Relaxed point defects in Co28Al (I-43m)

Each is one defect in a periodic cell, named by the atoms that it adds and removes. Nearby atoms may have rearranged, and its site needn't be the most stable one. Unless it was free, the lattice is the bulk crystal's, which may come from another functional.

One interstitial O atom (Al3Co84O, net moment 152.6 μB), relaxed in r2SCAN with the lattice free:
88
Lattice="-0.0239 0.021 -8.613 -12.9268 4.2913 4.2602 -25.8186 17.1983 17.1123" pbc="T T T"
Co -5.122 1.881 -5.116
Co -10.517 3.559 -3.608
Co -3.548 1.87 -3.548
Co -8.283 3.11 -3.123
Co -5.917 2.729 -2.744
Co -13.742 5.073 -1.946
Co -15.707 7 -1.675
Co -9.851 3.984 -1.283
Co -7.401 4.688 -1.249
Co -9.402 6.137 -0.813
Co -5.504 3.091 -0.383
Co -11.776 5.415 -0.413
Co -14.176 5.507 0.286
Co -14.828 7.821 0.713
Co -7.388 3.967 1.186
Co -9.836 4.674 1.166
Co -12.607 7.354 1.163
Co -12.152 5.065 1.823
Co -16.461 7.816 2.365
Co -18.019 9.396 2.359
Co -14.523 5.884 2.638
Co -19.93 11.33 2.64
Co -14.147 8.246 3.017
Co -17.566 11.698 3.014
Co -8.969 3.099 3.055
Co -24.16 11.897 3.423
Co -6.745 3.522 3.492
Co -10.488 5.113 3.459
Co -12.141 6.748 3.464
Co -16.006 9.819 3.874
Al -21.242 12.897 4.381
Co -16.017 7.381 4.585
Co -18.441 9.813 4.587
Co -13.723 6.721 5.015
Co -20.747 10.485 5.015
Co -19.028 12.123 5.024
Co -14.146 8.954 5.435
Co -8.965 5.535 5.473
Co -11.355 5.874 5.833
Co -23.15 11.285 5.858
Co -18.022 7.81 6.102
Co -16.449 9.376 6.097
Co -22.298 13.706 6.625
Co -20.727 12.124 6.686
Co -18.821 10.192 6.946
Co -24.626 13.252 7.238
Co -13.381 7.373 7.312
Co -21.18 9.818 7.317
Co -26.63 14.764 7.686
Co -14.809 9.371 7.756
Co -22.755 11.714 8.169
Al -17.233 8.588 8.539
Co -22.754 14.151 8.824
Co -20.311 11.692 8.906
Co -25.056 14.764 9.248
Co -19.661 9.379 9.324
Co -18.001 11.028 9.326
Co -24.648 12.539 9.698
Co -29.759 15.977 9.703
Co -30.49 18.423 9.7
Co -15.617 10.184 10.13
Co -27.434 15.598 10.073
Co -22.308 12.1 10.388
Co -20.691 13.716 10.353
Co -25.059 16.404 10.909
Co -23.13 14.68 11.093
Co -25.537 14.113 11.55
Co -31.345 16.84 11.586
Co -28.925 17.55 11.574
Co -29.363 15.323 12.012
O -22.712 13.111 12.089
Co -27.048 15.981 12.427
Co -33.239 18.427 12.406
Co -24.598 15.949 13.14
Co -23.962 13.649 13.573
Co -26.193 14.074 13.988
Co -28.916 16.841 14.006
Co -31.341 17.55 13.997
Co -26.606 16.394 14.647
Co -24.217 15.595 15.491
Co -29.759 18.409 15.872
Co -28.246 16.401 16.304
Co -31.981 17.987 16.295
Co -33.626 19.663 16.295
Al -25.817 17.189 17.085
Co -28.253 17.971 17.869
Co -35.208 19.667 17.874
Co -32.814 18.814 18.68
